Relaxed structures: Fm-3m Au(111) on Pm-3m LaZn(111)

13 cells of Au(111) on 4 of LaZn(111), with [13-4] along [10-1]; the film is strained by +0.8% and +0.8% in the plane and −1.1% along its normal. The learned potential PET-MAD placed the film on the substrate, for up to three pairs of terminations. DFT then relaxed up to 6 Å on each side of the interface, with the rest of the substrate held and the rest of the film rigid, and the same atoms of each slab alone.

The interface (Au65La24Zn24), relaxed in r2SCAN+rVV10:
113
Lattice="10.5681 0 0 -5.2841 9.1523 0 0 0 36" pbc="T T F"
La 2.635 4.564 6.563
La 7.92 4.564 6.563
La -0.007 9.14 6.563
La 5.277 9.14 6.563
Zn -0.006 3.041 7.456
Zn 5.278 3.041 7.456
Zn -2.648 7.617 7.456
Zn 2.636 7.617 7.456
La 2.64 1.522 8.572
La 7.924 1.522 8.572
La -0.002 6.099 8.572
La 5.282 6.099 8.572
Zn 5.281 -0.001 9.597
Zn 10.565 -0.001 9.597
Zn 2.639 4.576 9.597
Zn 7.923 4.576 9.597
La -0.007 3.049 10.7
La 5.277 3.049 10.7
La -2.649 7.625 10.7
La 2.635 7.625 10.7
Zn 2.642 1.525 11.749
Zn 7.926 1.525 11.749
Zn 0 6.101 11.749
Zn 5.284 6.101 11.749
La 0 0 12.828
La 5.284 0 12.828
La -2.642 4.576 12.828
La 2.642 4.576 12.828
Zn 5.245 3.036 14.007
Zn 0.012 3.072 14.002
Zn 2.694 7.729 14.041
Zn -2.652 7.534 14.096
La 2.618 1.519 14.881
La 7.925 1.615 14.911
La 0.069 6.151 14.892
La 5.222 6.075 14.954
Zn -2.557 4.816 15.822
Zn 5.299 0.038 15.905
Zn 5.17 9.102 15.867
Zn 2.683 4.452 15.975
La -0.125 3.002 17.386
La 5.67 2.979 17.352
La 2.398 7.66 17.421
La -2.665 8.205 17.406
Zn -0.438 6.173 18.114
Zn 5.329 6.287 18.134
Zn 2.834 2.164 18.196
Au -2.851 5.168 18.3
Au 3.259 4.768 18.438
Au 4.993 9.092 18.416
Zn 8.131 1.408 18.922
Au 4.781 1.631 19.939
Au 1.271 3.414 19.96
Au 1.167 6.082 20.026
Au 1.907 0.719 20.081
Au -1.658 3.503 20.088
Au -1.155 7.846 20.053
Au 1.507 8.838 20.126
Au 5.628 4.361 20.156
Au -3.861 7.101 20.206
Au 3.854 7.064 20.177
Au 9.383 1.887 22.318
Au -0.297 4.638 22.302
Au 3.672 0.379 22.389
Au 6.49 1.278 22.388
Au 4.404 3.219 22.365
Au 7.354 3.974 22.395
Au 2.501 5.342 22.387
Au -2.329 6.684 22.446
Au -4.518 8.844 22.414
Au 1.642 2.457 22.473
Au 5.273 6.05 22.462
Au 0.462 7.468 22.457
Au 3.23 8.36 22.452
Au 8.132 0.672 24.748
Au 0.409 1.376 24.748
Au 3.254 2.08 24.748
Au 6.1 2.784 24.748
Au -1.623 3.488 24.748
Au 1.222 4.192 24.748
Au 4.067 4.896 24.748
Au 6.913 5.6 24.748
Au -0.81 6.304 24.748
Au 2.035 7.008 24.748
Au 4.88 7.712 24.748
Au -2.843 8.416 24.748
Au 0.003 9.12 24.748
Au 9.759 0.197 27.089
Au 2.036 0.901 27.089
Au 4.881 1.605 27.089
Au 7.726 2.309 27.089
Au 0.003 3.013 27.089
Au 2.849 3.717 27.089
Au 5.694 4.421 27.089
Au -2.029 5.125 27.089
Au 0.816 5.83 27.089
Au 3.662 6.534 27.089
Au -4.061 7.237 27.089
Au -1.216 7.941 27.089
Au 1.629 8.646 27.089
Au 3.663 0.432 29.484
Au 6.508 1.136 29.484
Au 9.354 1.84 29.484
Au 1.631 2.544 29.484
Au 4.476 3.248 29.484
Au 7.321 3.952 29.484
Au -0.402 4.656 29.484
Au 2.444 5.36 29.484
Au 5.289 6.064 29.484
Au -2.434 6.768 29.484
Au 0.411 7.472 29.484
Au 3.257 8.176 29.484
Au -4.466 8.88 29.484

The strained slab of Fm-3m Au(111) alone (Au65), relaxed in r2SCAN+rVV10:
65
Lattice="10.5681 0 0 -5.2841 9.1523 0 0 0 23.04" pbc="T T F"
Au 9.851 0.284 6.833
Au 2.129 0.989 6.833
Au 4.975 1.692 6.833
Au 7.819 2.395 6.832
Au 0.097 3.099 6.833
Au 2.942 3.804 6.833
Au 5.788 4.508 6.832
Au -1.936 5.212 6.834
Au 0.908 5.915 6.833
Au 3.755 6.619 6.832
Au -3.97 7.325 6.833
Au -1.124 8.028 6.834
Au 1.722 8.73 6.833
Au 3.756 0.525 9.2
Au 6.602 1.228 9.2
Au 9.447 1.932 9.2
Au 1.724 2.638 9.2
Au 4.569 3.341 9.2
Au 7.414 4.044 9.2
Au -0.309 4.748 9.2
Au 2.536 5.453 9.2
Au 5.382 6.156 9.2
Au -2.342 6.861 9.2
Au 0.504 7.565 9.2
Au 3.35 8.268 9.2
Au -4.373 8.973 9.2
Au 5.378 0.068 11.526
Au 8.223 0.772 11.526
Au 0.5 1.476 11.526
Au 3.346 2.18 11.526
Au 6.191 2.884 11.526
Au -1.532 3.588 11.526
Au 1.313 4.292 11.526
Au 4.159 4.996 11.526
Au 7.004 5.7 11.526
Au -0.719 6.404 11.526
Au 2.126 7.108 11.526
Au 4.971 7.812 11.526
Au -2.751 8.516 11.526
Au 9.85 0.297 13.868
Au 2.127 1.002 13.868
Au 4.972 1.706 13.868
Au 7.818 2.41 13.868
Au 0.095 3.114 13.868
Au 2.94 3.818 13.868
Au 5.785 4.522 13.868
Au -1.938 5.226 13.868
Au 0.908 5.93 13.868
Au 3.753 6.634 13.868
Au -3.97 7.338 13.868
Au -1.125 8.042 13.868
Au 1.721 8.746 13.868
Au 3.754 0.532 16.262
Au 6.6 1.236 16.262
Au 9.445 1.94 16.262
Au 1.722 2.644 16.262
Au 4.567 3.349 16.262
Au 7.413 4.053 16.262
Au -0.31 4.756 16.262
Au 2.535 5.46 16.262
Au 5.38 6.165 16.262
Au -2.343 6.869 16.262
Au 0.503 7.573 16.262
Au 3.348 8.277 16.262
Au -4.375 8.981 16.262
